Relaxed structures from a DFT study of the bcc Mo(110) / 4 atomic planes of hcp Ti(0001) / fcc Cu(111) junction

They can include metastable forms and reference structures, such as a clean host or a free molecule. Learned potentials proposed many of the starting structures, and made any amorphous part.

The stack (Cu60Mo50Ti36), relaxed in r2SCAN under constraints:
146
Lattice="5.1409 0 0 -2.4517 13.2864 0 0 0 42" pbc="T T F"
Mo 3.733 0.664 6.5
Mo 0.917 1.993 6.5
Mo 3.243 3.322 6.5
Mo 0.427 4.65 6.5
Mo 2.752 5.979 6.5
Mo -0.063 7.308 6.5
Mo 2.262 8.636 6.5
Mo -0.554 9.965 6.5
Mo 1.772 11.293 6.5
Mo -1.044 12.622 6.5
Mo 0 0 8.756
Mo 2.325 1.329 8.756
Mo -0.49 2.657 8.756
Mo 1.835 3.986 8.756
Mo -0.981 5.315 8.756
Mo 1.345 6.643 8.756
Mo -1.471 7.972 8.756
Mo 0.854 9.3 8.756
Mo -1.961 10.629 8.756
Mo 0.364 11.958 8.756
Mo 3.733 0.667 10.998
Mo 0.918 2.004 11
Mo 3.241 3.334 11.008
Mo 0.422 4.658 11.018
Mo 2.748 5.982 11.024
Mo -0.063 7.306 11.023
Mo 2.268 8.631 11.022
Mo -0.546 9.958 11.015
Mo 1.776 11.284 11.005
Mo -1.043 12.616 10.998
Mo 0.009 0.009 13.214
Mo 2.318 1.329 13.214
Mo 4.635 2.652 13.245
Mo 0.38 11.971 13.239
Mo 1.823 3.985 13.273
Mo 4.156 5.319 13.291
Mo 1.343 6.645 13.302
Mo -1.466 7.971 13.299
Mo 0.862 9.298 13.281
Mo -1.947 10.633 13.259
Mo 3.735 0.666 15.495
Mo 0.87 1.997 15.488
Mo 3.157 3.336 15.474
Mo 0.341 4.646 15.525
Mo 2.316 8.654 15.544
Mo -0.467 9.981 15.511
Mo 1.854 11.285 15.457
Mo -0.995 12.622 15.471
Mo 2.703 5.979 15.552
Mo -0.06 7.318 15.554
Ti 1.052 12.39 17.744
Ti 1.124 0.664 17.85
Ti 3.917 2.243 17.783
Ti 1.405 3.719 17.788
Ti 3.931 5.175 17.833
Ti 1.278 6.609 17.817
Ti -1.394 8.04 17.815
Ti 1.081 9.474 17.827
Ti -1.557 10.909 17.759
Ti 2.978 0.703 20.045
Ti -2.222 12.418 20.044
Ti 0.368 2.232 20.092
Ti 2.952 3.614 20.109
Ti 0.428 5.1 20.115
Ti 2.916 6.585 20.128
Ti 0.322 7.992 20.119
Ti 2.934 9.499 20.096
Ti 0.302 11.029 20.053
Ti 1.191 0.643 22.366
Ti 3.806 5.073 22.424
Ti 1.235 9.51 22.404
Ti 1.276 12.456 22.447
Ti 3.774 2.11 22.472
Ti 1.219 3.604 22.486
Ti 1.233 6.547 22.504
Ti -1.344 8.023 22.494
Ti -1.316 10.975 22.472
Ti -2.135 12.531 24.648
Ti 2.818 0.653 24.657
Ti 0.362 2.088 24.665
Ti 2.946 3.655 24.678
Ti 0.3 5.082 24.692
Ti 2.97 6.518 24.693
Ti 0.4 8.098 24.679
Ti 2.893 9.523 24.673
Ti 0.43 10.959 24.664
Cu 1.148 0.647 26.857
Cu 3.843 0.651 26.933
Cu 2.372 2.758 26.934
Cu -0.182 2.968 26.939
Cu 3.758 5.077 26.878
Cu -0.154 7.186 26.938
Cu -1.216 9.504 26.942
Cu 1.226 9.513 26.866
Cu 2.46 11.62 26.919
Cu -0.101 11.826 26.939
Cu 1.317 5.079 26.959
Cu 2.427 7.403 26.953
Cu -0.121 1.401 28.994
Cu 2.434 1.353 28.992
Cu 1.161 3.595 29.002
Cu 3.702 3.601 28.997
Cu -0.097 5.785 29.002
Cu 2.492 5.834 29.008
Cu -1.368 8.028 29.003
Cu 1.17 8.036 29
Cu 2.513 10.217 28.991
Cu -0.041 10.263 28.999
Cu -1.359 12.461 28.991
Cu 1.244 12.455 28.993
Cu 1.141 2.112 31.043
Cu 3.705 2.108 31.035
Cu -0.135 4.319 31.043
Cu 2.436 4.33 31.045
Cu 1.175 6.54 31.039
Cu 3.752 6.544 31.047
Cu -0.095 8.762 31.045
Cu 2.476 8.751 31.042
Cu -1.357 10.969 31.035
Cu 1.221 10.973 31.043
Cu -0.055 13.177 31.039
Cu 2.515 13.188 31.041
Cu 1.106 0.625 33.078
Cu 3.676 0.625 33.078
Cu -0.16 2.84 33.078
Cu 2.411 2.84 33.078
Cu 1.145 5.054 33.078
Cu 3.716 5.054 33.078
Cu -0.12 7.269 33.078
Cu 2.45 7.269 33.078
Cu -1.385 9.483 33.078
Cu 1.185 9.483 33.078
Cu -0.08 11.697 33.078
Cu 2.49 11.697 33.078
Cu -0.183 1.358 35.121
Cu 2.388 1.358 35.121
Cu 1.122 3.572 35.121
Cu 3.693 3.572 35.121
Cu -0.143 5.787 35.121
Cu 2.427 5.787 35.121
Cu -1.409 8.001 35.121
Cu 1.162 8.001 35.121
Cu -0.104 10.216 35.121
Cu 2.467 10.216 35.121
Cu -1.369 12.43 35.121
Cu 1.201 12.43 35.121

The stack (Cu60Mo50Ti36), relaxed in r2SCAN under constraints:
146
Lattice="5.1409 0 0 -2.4517 13.2864 0 0 0 42" pbc="T T F"
Mo 3.733 0.664 6.5
Mo 0.917 1.993 6.5
Mo 3.243 3.322 6.5
Mo 0.427 4.65 6.5
Mo 2.752 5.979 6.5
Mo -0.063 7.308 6.5
Mo 2.262 8.636 6.5
Mo -0.554 9.965 6.5
Mo 1.772 11.293 6.5
Mo -1.044 12.622 6.5
Mo 0 0 8.756
Mo 2.325 1.329 8.756
Mo -0.49 2.657 8.756
Mo 1.835 3.986 8.756
Mo -0.981 5.315 8.756
Mo 1.345 6.643 8.756
Mo -1.471 7.972 8.756
Mo 0.854 9.3 8.756
Mo -1.961 10.629 8.756
Mo 0.364 11.958 8.756
Mo 3.73 0.674 11.006
Mo 0.911 1.998 11.016
Mo 3.236 3.323 11.023
Mo 0.425 4.646 11.022
Mo 2.756 5.972 11.021
Mo -0.058 7.299 11.014
Mo 2.264 8.625 11.003
Mo -0.555 9.956 10.996
Mo 1.77 11.293 10.996
Mo -1.045 12.631 10.998
Mo 0.867 9.309 13.235
Mo -1.957 10.634 13.21
Mo 0.354 11.953 13.209
Mo 2.67 13.277 13.241
Mo 2.309 1.323 13.268
Mo 4.642 2.657 13.286
Mo 1.83 3.984 13.299
Mo 4.161 5.31 13.295
Mo 1.349 6.636 13.277
Mo -1.461 7.97 13.256
Mo 3.645 0.668 15.474
Mo 0.828 1.985 15.517
Mo 3.187 3.315 15.546
Mo 2.801 5.988 15.536
Mo 0.017 7.317 15.508
Mo 2.342 8.622 15.453
Mo -0.506 9.953 15.461
Mo 1.77 11.292 15.492
Mo -1.098 12.624 15.478
Mo 0.426 4.653 15.551
Ti 1.541 9.722 17.746
Ti 1.885 1.054 17.785
Ti 4.415 2.509 17.809
Ti 1.763 3.943 17.833
Ti -0.911 5.376 17.81
Ti 1.565 6.81 17.8
Ti -1.068 8.249 17.777
Ti -0.854 11.279 17.807
Ti 1.929 12.855 17.807
Ti -1.729 9.824 20.038
Ti 0.943 11.293 20.043
Ti 3.434 1.013 20.106
Ti 0.864 2.412 20.114
Ti 3.452 3.901 20.125
Ti 0.806 5.386 20.115
Ti 3.371 6.816 20.091
Ti 0.834 8.337 20.053
Ti -1.55 12.826 20.084
Ti 1.715 3.899 22.433
Ti -0.838 8.329 22.402
Ti -0.776 11.267 22.444
Ti 1.807 12.75 22.398
Ti 1.71 0.943 22.491
Ti 4.285 2.413 22.491
Ti -0.845 5.371 22.5
Ti 1.72 6.841 22.475
Ti 1.77 9.804 22.454
Ti 3.436 0.907 24.686
Ti 0.865 2.484 24.688
Ti 3.372 3.911 24.689
Ti 0.896 5.346 24.692
Ti 3.457 6.924 24.671
Ti 0.83 8.353 24.655
Ti -1.642 9.779 24.661
Ti 0.932 11.346 24.656
Ti -1.69 12.762 24.663
Cu 0.39 1.512 26.939
Cu -0.688 3.828 26.942
Cu 1.75 3.848 26.881
Cu 3.006 5.944 26.933
Cu -0.781 8.277 26.862
Cu 1.918 8.255 26.918
Cu 0.474 10.374 26.921
Cu -0.611 12.688 26.926
Cu 1.83 12.698 26.865
Cu 2.963 1.738 26.974
Cu 0.433 6.167 26.979
Cu 3.046 10.59 26.963
Cu 0.436 0.106 28.998
Cu 3.018 0.155 29.001
Cu 1.701 2.361 29.01
Cu 4.31 2.352 29.011
Cu 3.047 4.54 29.002
Cu 0.488 4.588 29.01
Cu -0.829 6.793 29.008
Cu 1.782 6.784 29.006
Cu 0.515 8.968 28.991
Cu 3.096 9.014 28.997
Cu -0.75 11.209 29.001
Cu 1.782 11.217 29.002
Cu 1.709 0.861 31.043
Cu 4.286 0.864 31.05
Cu -0.822 5.293 31.045
Cu 0.481 7.503 31.048
Cu -0.776 9.722 31.047
Cu 1.788 9.72 31.041
Cu -2.05 11.928 31.047
Cu 0.44 3.083 31.055
Cu 3.011 3.072 31.05
Cu 1.756 5.296 31.051
Cu 3.05 7.514 31.053
Cu 0.52 11.939 31.05
Cu 0.417 1.589 33.086
Cu 2.987 1.589 33.086
Cu 1.722 3.804 33.086
Cu 4.292 3.804 33.086
Cu 0.456 6.018 33.086
Cu 3.027 6.018 33.086
Cu -0.809 8.232 33.086
Cu 1.761 8.232 33.086
Cu 0.496 10.447 33.086
Cu 3.066 10.447 33.086
Cu -0.77 12.661 33.086
Cu 1.801 12.661 33.086
Cu 0.393 0.107 35.13
Cu 2.964 0.107 35.13
Cu 1.698 2.322 35.13
Cu 4.269 2.322 35.13
Cu 0.433 4.536 35.13
Cu 3.003 4.536 35.13
Cu -0.832 6.75 35.13
Cu 1.738 6.75 35.13
Cu 0.473 8.965 35.13
Cu 3.043 8.965 35.13
Cu -0.793 11.179 35.13
Cu 1.778 11.179 35.13

The stack (Cu60Mo50Ti36), relaxed in r2SCAN under constraints:
146
Lattice="5.1409 0 0 -2.4517 13.2864 0 0 0 42" pbc="T T F"
Mo 3.733 0.664 6.5
Mo 0.917 1.993 6.5
Mo 3.243 3.322 6.5
Mo 0.427 4.65 6.5
Mo 2.752 5.979 6.5
Mo -0.063 7.308 6.5
Mo 2.262 8.636 6.5
Mo -0.554 9.965 6.5
Mo 1.772 11.293 6.5
Mo -1.044 12.622 6.5
Mo 0 0 8.756
Mo 2.325 1.329 8.756
Mo -0.49 2.657 8.756
Mo 1.835 3.986 8.756
Mo -0.981 5.315 8.756
Mo 1.345 6.643 8.756
Mo -1.471 7.972 8.756
Mo 0.854 9.3 8.756
Mo -1.961 10.629 8.756
Mo 0.364 11.958 8.756
Mo 3.727 0.67 11.019
Mo 0.914 1.994 11.023
Mo 3.244 3.318 11.021
Mo 0.433 4.644 11.02
Mo 2.759 5.971 11.011
Mo -0.06 7.298 11.001
Mo 2.262 8.632 10.995
Mo -0.553 9.971 10.997
Mo 1.772 11.305 11
Mo -1.047 12.633 11.009
Mo -1.456 7.985 13.228
Mo 0.859 9.307 13.206
Mo 3.169 10.627 13.218
Mo 5.132 0.001 13.275
Mo 2.322 1.333 13.292
Mo -0.49 2.658 13.299
Mo 1.841 3.984 13.291
Mo -0.972 5.312 13.27
Mo 1.361 6.65 13.25
Mo 0.349 11.953 13.252
Mo 0.014 7.296 15.444
Mo 3.654 0.66 15.531
Mo 3.261 3.334 15.547
Mo 0.493 4.669 15.531
Mo 2.841 5.99 15.493
Mo 2.296 8.637 15.478
Mo -0.568 9.969 15.49
Mo 1.709 11.3 15.476
Mo -1.133 12.632 15.482
Mo 0.882 1.996 15.55
Ti 1.818 6.961 17.75
Ti -0.678 8.453 17.75
Ti 2.143 1.221 17.831
Ti 4.626 2.651 17.814
Ti 1.951 4.082 17.81
Ti -0.709 5.519 17.809
Ti 2.11 10.046 17.843
Ti -0.264 11.592 17.778
Ti 2.322 13.056 17.79
Ti 3.691 7.079 20.044
Ti 1.181 8.494 20.036
Ti -1.229 10.054 20.048
Ti 3.792 1.152 20.115
Ti 1.146 2.635 20.128
Ti 3.694 4.055 20.109
Ti 1.158 5.561 20.08
Ti 1.298 11.57 20.103
Ti -1.266 12.953 20.106
Ti 2.046 1.12 22.433
Ti -0.523 5.559 22.409
Ti -0.469 8.525 22.44
Ti 2.127 9.977 22.38
Ti 4.594 2.61 22.497
Ti 2.041 4.093 22.487
Ti 2.054 7.037 22.459
Ti -0.453 11.458 22.471
Ti 2.156 12.963 22.487
Ti 3.791 7.043 24.649
Ti 3.679 1.127 24.697
Ti 1.19 2.602 24.68
Ti 3.795 4.151 24.681
Ti 1.131 5.568 24.672
Ti 1.263 8.579 24.652
Ti -1.392 9.98 24.662
Ti 1.274 11.457 24.657
Ti -1.248 12.99 24.685
Cu 1.884 1.379 26.889
Cu 0.551 3.717 26.895
Cu -0.648 5.815 26.872
Cu 0.522 7.986 26.946
Cu 3.161 8.14 26.88
Cu 1.965 10.238 26.871
Cu 0.632 12.568 26.89
Cu 4.554 1.476 26.981
Cu 3.051 3.552 26.966
Cu 2.022 5.898 26.96
Cu -0.51 10.332 26.954
Cu -2.014 12.415 26.966
Cu 3.152 2.144 29.013
Cu 0.613 2.19 29.012
Cu -0.709 4.376 28.993
Cu 1.872 4.39 29.005
Cu 0.621 6.574 28.999
Cu 3.221 6.617 29.001
Cu -0.659 8.815 28.996
Cu 1.902 8.801 28.986
Cu -1.909 10.998 29.003
Cu 0.69 11.041 29.001
Cu -0.629 13.228 28.995
Cu 1.949 13.243 29.009
Cu 0.548 0.687 31.045
Cu 4.428 2.898 31.044
Cu 0.585 5.111 31.047
Cu 3.159 5.119 31.044
Cu -0.667 7.332 31.049
Cu 1.897 7.325 31.04
Cu 0.627 9.544 31.041
Cu 3.195 9.536 31.045
Cu -0.634 11.752 31.042
Cu 3.115 0.679 31.05
Cu 1.864 2.905 31.055
Cu 1.942 11.758 31.051
Cu 1.826 1.417 33.084
Cu 4.396 1.417 33.084
Cu 0.561 3.631 33.084
Cu 3.131 3.631 33.084
Cu -0.705 5.846 33.084
Cu 1.866 5.846 33.084
Cu 0.6 8.06 33.084
Cu 3.171 8.06 33.084
Cu -0.665 10.274 33.084
Cu 1.905 10.274 33.084
Cu -1.931 12.489 33.084
Cu 0.64 12.489 33.084
Cu 0.537 2.149 35.127
Cu 3.108 2.149 35.127
Cu -0.728 4.364 35.127
Cu 1.842 4.364 35.127
Cu 0.577 6.578 35.127
Cu 3.147 6.578 35.127
Cu -0.688 8.792 35.127
Cu 1.882 8.792 35.127
Cu -1.954 11.007 35.127
Cu 0.617 11.007 35.127
Cu -0.649 13.221 35.127
Cu 1.922 13.221 35.127

The stack (Cu60Mo50Ti36), relaxed in r2SCAN under constraints:
146
Lattice="5.1409 0 0 -2.4517 13.2864 0 0 0 42" pbc="T T F"
Mo 3.733 0.664 6.5
Mo 0.917 1.993 6.5
Mo 3.243 3.322 6.5
Mo 0.427 4.65 6.5
Mo 2.752 5.979 6.5
Mo -0.063 7.308 6.5
Mo 2.262 8.636 6.5
Mo -0.554 9.965 6.5
Mo 1.772 11.293 6.5
Mo -1.044 12.622 6.5
Mo 0 0 8.756
Mo 2.325 1.329 8.756
Mo -0.49 2.657 8.756
Mo 1.835 3.986 8.756
Mo -0.981 5.315 8.756
Mo 1.345 6.643 8.756
Mo -1.471 7.972 8.756
Mo 0.854 9.3 8.756
Mo -1.961 10.629 8.756
Mo 0.364 11.958 8.756
Mo 3.737 0.658 11.022
Mo 0.924 1.985 11.017
Mo 3.246 3.312 11.006
Mo 0.427 4.642 10.999
Mo 2.752 5.979 10.998
Mo -0.063 7.317 10.999
Mo 2.26 8.647 11.006
Mo -0.56 9.972 11.017
Mo 1.766 11.296 11.024
Mo -1.045 12.62 11.023
Mo 1.851 3.996 13.242
Mo -0.973 5.323 13.216
Mo 1.338 6.642 13.212
Mo 3.654 7.964 13.241
Mo 2.331 1.323 13.283
Mo -0.478 2.657 13.261
Mo 0.84 9.296 13.271
Mo 3.172 10.631 13.288
Mo 0.361 11.958 13.302
Mo -2.449 13.284 13.301
Mo 3.781 0.678 15.545
Mo 0.998 2.005 15.514
Mo 3.325 3.316 15.466
Mo 0.483 4.641 15.463
Mo 2.76 5.974 15.497
Mo -0.109 7.313 15.488
Mo 2.176 8.646 15.473
Mo -0.643 9.959 15.52
Mo 1.713 11.291 15.548
Mo -1.051 12.628 15.557
Ti 0.057 0.055 17.835
Ti 2.528 1.485 17.805
Ti -0.112 2.927 17.771
Ti 2.489 4.397 17.769
Ti 0.086 5.942 17.811
Ti 2.865 7.521 17.796
Ti 0.385 9.016 17.804
Ti 2.925 10.472 17.812
Ti 0.275 11.908 17.822
Ti -0.741 4.476 20.045
Ti 1.894 6.01 20.048
Ti 1.807 0.035 20.123
Ti 4.323 1.536 20.097
Ti 1.747 2.98 20.059
Ti -0.641 7.476 20.083
Ti 1.978 8.949 20.108
Ti -0.634 10.422 20.118
Ti 1.912 11.837 20.126
Ti 0.098 0.041 22.433
Ti 2.711 4.472 22.39
Ti 0.175 5.944 22.446
Ti 0.206 8.899 22.424
Ti 2.678 1.52 22.479
Ti 0.121 2.99 22.472
Ti 2.763 7.415 22.467
Ti 2.789 10.372 22.492
Ti 0.219 11.848 22.502
Ti 1.758 0.066 24.684
Ti 4.416 1.494 24.68
Ti 1.866 3.063 24.665
Ti -0.778 4.496 24.653
Ti 1.886 5.918 24.662
Ti -0.651 7.476 24.668
Ti 1.848 8.908 24.68
Ti -0.632 10.342 24.693
Ti 1.958 11.908 24.692
Cu 0.084 0.066 26.874
Cu 2.784 0.071 26.948
Cu 1.319 2.17 26.932
Cu 3.889 2.383 26.943
Cu 0.25 4.501 26.926
Cu 2.696 4.494 26.857
Cu -1.214 6.601 26.933
Cu 1.363 6.808 26.935
Cu 0.165 8.915 26.871
Cu 2.864 8.933 26.947
Cu 1.394 11.024 26.948
Cu -1.173 11.242 26.95
Cu 0.071 1.538 29.002
Cu 2.667 1.547 29.004
Cu 1.427 3.742 28.995
Cu 3.985 3.789 28.998
Cu 0.138 5.972 28.998
Cu 2.682 5.964 28.999
Cu -1.104 8.166 29.003
Cu 1.454 8.212 29.002
Cu 0.148 10.391 29.008
Cu 2.746 10.401 29.009
Cu -1.077 12.645 29.007
Cu 1.507 12.597 29.007
Cu 1.372 2.272 31.048
Cu 3.945 2.28 31.048
Cu 0.118 4.49 31.047
Cu -1.159 6.697 31.047
Cu 1.414 6.705 31.048
Cu 0.073 0.061 31.056
Cu 2.648 0.063 31.051
Cu 2.682 4.487 31.052
Cu 0.152 8.915 31.056
Cu 2.727 8.918 31.05
Cu -1.118 11.136 31.051
Cu 1.45 11.128 31.051
Cu 1.346 0.788 33.085
Cu 3.916 0.788 33.085
Cu 0.08 3.003 33.085
Cu 2.651 3.003 33.085
Cu 1.385 5.217 33.085
Cu 3.956 5.217 33.085
Cu 0.12 7.432 33.085
Cu 2.69 7.432 33.085
Cu -1.146 9.646 33.085
Cu 1.425 9.646 33.085
Cu 0.159 11.86 33.085
Cu 2.73 11.86 33.085
Cu 0.057 1.521 35.129
Cu 2.628 1.521 35.129
Cu 1.362 3.735 35.129
Cu 3.933 3.735 35.129
Cu 0.097 5.95 35.129
Cu 2.667 5.95 35.129
Cu -1.169 8.164 35.129
Cu 1.402 8.164 35.129
Cu 0.136 10.378 35.129
Cu 2.707 10.378 35.129
Cu -1.129 12.593 35.129
Cu 1.441 12.593 35.129

The stack (Cu59Mo50Ti36), relaxed in r2SCAN under constraints:
145
Lattice="5.1409 0 0 -2.4517 13.2864 0 0 0 42" pbc="T T F"
Mo 3.733 0.664 6.5
Mo 0.917 1.993 6.5
Mo 3.243 3.322 6.5
Mo 0.427 4.65 6.5
Mo 2.752 5.979 6.5
Mo -0.063 7.308 6.5
Mo 2.262 8.636 6.5
Mo -0.554 9.965 6.5
Mo 1.772 11.293 6.5
Mo -1.044 12.622 6.5
Mo 0 0 8.756
Mo 2.325 1.329 8.756
Mo -0.49 2.657 8.756
Mo 1.835 3.986 8.756
Mo -0.981 5.315 8.756
Mo 1.345 6.643 8.756
Mo -1.471 7.972 8.756
Mo 0.854 9.3 8.756
Mo -1.961 10.629 8.756
Mo 0.364 11.958 8.756
Mo 3.732 0.675 11.007
Mo 0.912 1.999 11.017
Mo 3.238 3.322 11.023
Mo 0.428 4.646 11.022
Mo 2.758 5.971 11.02
Mo -0.056 7.299 11.012
Mo 2.266 8.625 11.002
Mo -0.553 9.958 10.995
Mo 1.772 11.296 10.996
Mo -1.043 12.633 10.998
Mo 0.87 9.312 13.231
Mo -1.954 10.637 13.206
Mo 0.357 11.957 13.211
Mo 2.675 13.28 13.245
Mo 2.315 1.327 13.272
Mo 4.646 2.659 13.289
Mo 1.833 3.983 13.3
Mo -0.977 5.309 13.293
Mo 1.351 6.636 13.273
Mo -1.457 7.972 13.251
Mo 2.342 8.624 15.442
Mo 3.644 0.677 15.478
Mo 0.832 1.987 15.53
Mo 2.808 5.989 15.535
Mo 0.021 7.317 15.498
Mo -0.509 9.963 15.458
Mo 1.769 11.297 15.489
Mo -1.1 12.63 15.481
Mo 3.195 3.319 15.552
Mo 0.432 4.655 15.552
Ti -1.062 8.261 17.734
Ti 1.553 9.732 17.728
Ti 1.913 1.073 17.808
Ti 4.433 2.522 17.84
Ti 1.781 3.95 17.828
Ti -0.891 5.376 17.82
Ti 1.569 6.809 17.799
Ti -0.818 11.323 17.824
Ti 1.982 12.894 17.784
Ti 0.805 8.346 20.021
Ti -1.703 9.797 20.011
Ti 1.017 11.344 20.008
Ti 3.459 0.997 20.124
Ti 3.413 3.896 20.142
Ti 0.86 5.327 20.125
Ti 3.415 6.862 20.053
Ti -1.556 12.884 20.106
Ti 0.906 2.453 20.164
Ti -0.751 11.29 22.34
Ti -0.878 5.42 22.412
Ti 1.744 6.856 22.373
Ti -0.843 8.324 22.407
Ti 1.752 9.815 22.369
Ti 1.787 12.717 22.41
Ti 4.467 2.425 22.532
Ti 1.733 1.049 22.559
Ti 1.733 3.82 22.583
Ti 3.534 0.978 24.648
Ti 3.566 3.905 24.646
Ti 0.86 5.413 24.62
Ti 3.367 6.882 24.611
Ti 0.892 8.336 24.586
Ti -1.676 9.866 24.572
Ti 0.846 11.259 24.599
Ti -1.617 12.783 24.612
Ti 0.998 2.451 25.321
Cu 2.347 0.238 26.799
Cu 4.948 0.328 26.835
Cu 3.599 2.467 26.825
Cu -0.175 4.627 26.829
Cu 2.398 4.719 26.791
Cu 1.26 6.91 26.804
Cu 2.474 9.074 26.8
Cu -0.075 9.194 26.805
Cu -1.282 11.342 26.8
Cu -1.234 6.938 26.976
Cu 1.367 11.352 26.971
Cu 2.385 3.227 28.848
Cu 1.131 1.039 28.852
Cu 3.678 1.012 28.89
Cu -0.165 3.195 28.851
Cu 1.131 5.433 28.885
Cu 3.711 5.407 28.903
Cu 2.491 7.648 28.917
Cu -0.043 7.685 28.939
Cu -1.362 9.874 28.892
Cu 1.227 9.858 28.922
Cu -0.038 12.091 28.906
Cu 2.572 12.121 28.935
Cu -0.163 1.744 30.924
Cu 2.4 1.751 30.925
Cu 3.697 3.947 30.929
Cu 1.124 3.95 30.92
Cu -0.14 6.17 30.942
Cu 2.432 6.164 30.94
Cu -1.385 8.391 30.946
Cu -0.082 10.606 30.941
Cu 2.494 10.611 30.947
Cu -1.331 12.834 30.949
Cu 1.229 12.821 30.947
Cu 1.194 8.392 30.964
Cu 2.375 0.263 32.977
Cu 4.945 0.263 32.977
Cu 1.11 2.478 32.977
Cu 3.68 2.478 32.977
Cu -0.156 4.692 32.977
Cu 2.415 4.692 32.977
Cu 1.149 6.906 32.977
Cu 3.72 6.906 32.977
Cu -0.116 9.121 32.977
Cu 2.454 9.121 32.977
Cu -1.382 11.335 32.977
Cu 1.189 11.335 32.977
Cu 1.086 0.996 35.021
Cu 3.657 0.996 35.021
Cu -0.179 3.21 35.021
Cu 2.391 3.21 35.021
Cu 1.126 5.425 35.021
Cu 3.696 5.425 35.021
Cu -0.139 7.639 35.021
Cu 2.431 7.639 35.021
Cu -1.405 9.853 35.021
Cu 1.166 9.853 35.021
Cu -0.1 12.068 35.021
Cu 2.471 12.068 35.021

The stack (Cu59Mo50Ti36), relaxed in r2SCAN under constraints:
145
Lattice="5.1409 0 0 -2.4517 13.2864 0 0 0 42" pbc="T T F"
Mo 3.733 0.664 6.5
Mo 0.917 1.993 6.5
Mo 3.243 3.322 6.5
Mo 0.427 4.65 6.5
Mo 2.752 5.979 6.5
Mo -0.063 7.308 6.5
Mo 2.262 8.636 6.5
Mo -0.554 9.965 6.5
Mo 1.772 11.293 6.5
Mo -1.044 12.622 6.5
Mo 0 0 8.756
Mo 2.325 1.329 8.756
Mo -0.49 2.657 8.756
Mo 1.835 3.986 8.756
Mo -0.981 5.315 8.756
Mo 1.345 6.643 8.756
Mo -1.471 7.972 8.756
Mo 0.854 9.3 8.756
Mo -1.961 10.629 8.756
Mo 0.364 11.958 8.756
Mo 3.726 0.671 11.018
Mo 0.91 1.995 11.025
Mo 3.241 3.318 11.024
Mo 0.43 4.643 11.022
Mo 2.757 5.971 11.015
Mo -0.061 7.298 11.004
Mo 2.261 8.63 10.997
Mo -0.555 9.968 10.998
Mo 1.771 11.305 11
Mo -1.047 12.634 11.008
Mo -1.458 7.984 13.236
Mo 0.86 9.311 13.211
Mo 3.171 10.63 13.214
Mo 0.346 11.953 13.248
Mo 5.126 -0.001 13.276
Mo 2.317 1.332 13.293
Mo 4.645 2.656 13.304
Mo 1.835 3.982 13.298
Mo -0.977 5.309 13.279
Mo 1.355 6.644 13.257
Mo 0.01 7.3 15.448
Mo 3.639 0.662 15.535
Mo 0.474 4.665 15.541
Mo 2.829 5.993 15.505
Mo 2.301 8.637 15.462
Mo -0.563 9.971 15.495
Mo 1.709 11.304 15.487
Mo -1.14 12.639 15.482
Mo 0.86 1.994 15.557
Mo 3.238 3.33 15.558
Ti 1.732 6.935 17.741
Ti -0.799 8.403 17.734
Ti 2.087 1.197 17.845
Ti 4.578 2.624 17.833
Ti 1.905 4.05 17.826
Ti -0.777 5.483 17.805
Ti 1.968 9.992 17.828
Ti -0.371 11.565 17.79
Ti 2.254 13.033 17.813
Ti 3.591 7.02 20.027
Ti 1.082 8.473 20.015
Ti -1.341 10.018 20.012
Ti 1.06 2.571 20.148
Ti 3.647 4.003 20.13
Ti 1.06 5.538 20.057
Ti 1.231 11.56 20.11
Ti -1.346 12.961 20.128
Ti 3.692 1.129 20.168
Ti 2.028 9.967 22.343
Ti 1.905 4.101 22.413
Ti -0.618 5.533 22.376
Ti 1.936 7.005 22.409
Ti -0.608 8.493 22.371
Ti -0.574 11.396 22.411
Ti 2.106 1.103 22.536
Ti 4.51 2.499 22.585
Ti 2.061 13.015 22.561
Ti 1.2 2.588 24.647
Ti 3.636 4.095 24.624
Ti 1.003 5.563 24.612
Ti 3.667 7.016 24.588
Ti 1.1 8.545 24.576
Ti -1.518 9.936 24.6
Ti 1.159 11.463 24.615
Ti -1.284 12.942 24.652
Ti 3.771 1.133 25.314
Cu 1.23 1.155 26.823
Cu 2.599 3.313 26.827
Cu 0.031 3.406 26.789
Cu 4.039 5.596 26.803
Cu 0.108 7.761 26.801
Cu 2.702 7.883 26.804
Cu 1.497 10.027 26.798
Cu 2.669 12.212 26.799
Cu 0.131 12.304 26.834
Cu 1.546 5.627 26.971
Cu -0.993 10.043 26.966
Cu 0.016 1.921 28.85
Cu 2.606 1.89 28.854
Cu 1.34 4.101 28.903
Cu 3.901 4.124 28.888
Cu 0.124 6.34 28.916
Cu 2.73 6.379 28.938
Cu -1.142 8.553 28.922
Cu 1.411 8.565 28.897
Cu 0.207 10.813 28.934
Cu 2.736 10.781 28.905
Cu -1.141 12.992 28.892
Cu 1.452 13.016 28.855
Cu 1.335 1.2 30.928
Cu 3.911 1.197 30.923
Cu 0.073 3.4 30.939
Cu 2.649 3.398 30.937
Cu 1.404 5.615 30.945
Cu -1.128 10.061 30.946
Cu 0.164 12.284 30.943
Cu 2.725 12.274 30.939
Cu 3.973 5.615 30.955
Cu 0.134 7.835 30.953
Cu 2.702 7.843 30.958
Cu 1.443 10.052 30.955
Cu 0.07 0.471 32.978
Cu 2.641 0.471 32.978
Cu 1.375 2.685 32.978
Cu 3.946 2.685 32.978
Cu 0.11 4.899 32.978
Cu 2.68 4.899 32.978
Cu -1.155 7.114 32.978
Cu 1.415 7.114 32.978
Cu 0.15 9.328 32.978
Cu 2.72 9.328 32.978
Cu -1.116 11.543 32.978
Cu 1.455 11.543 32.978
Cu 0.093 1.953 35.022
Cu 2.664 1.953 35.022
Cu 1.398 4.167 35.022
Cu 3.969 4.167 35.022
Cu 0.133 6.381 35.022
Cu 2.703 6.381 35.022
Cu -1.132 8.596 35.022
Cu 1.438 8.596 35.022
Cu 0.173 10.81 35.022
Cu 2.743 10.81 35.022
Cu -1.093 13.025 35.022
Cu 1.478 13.025 35.022
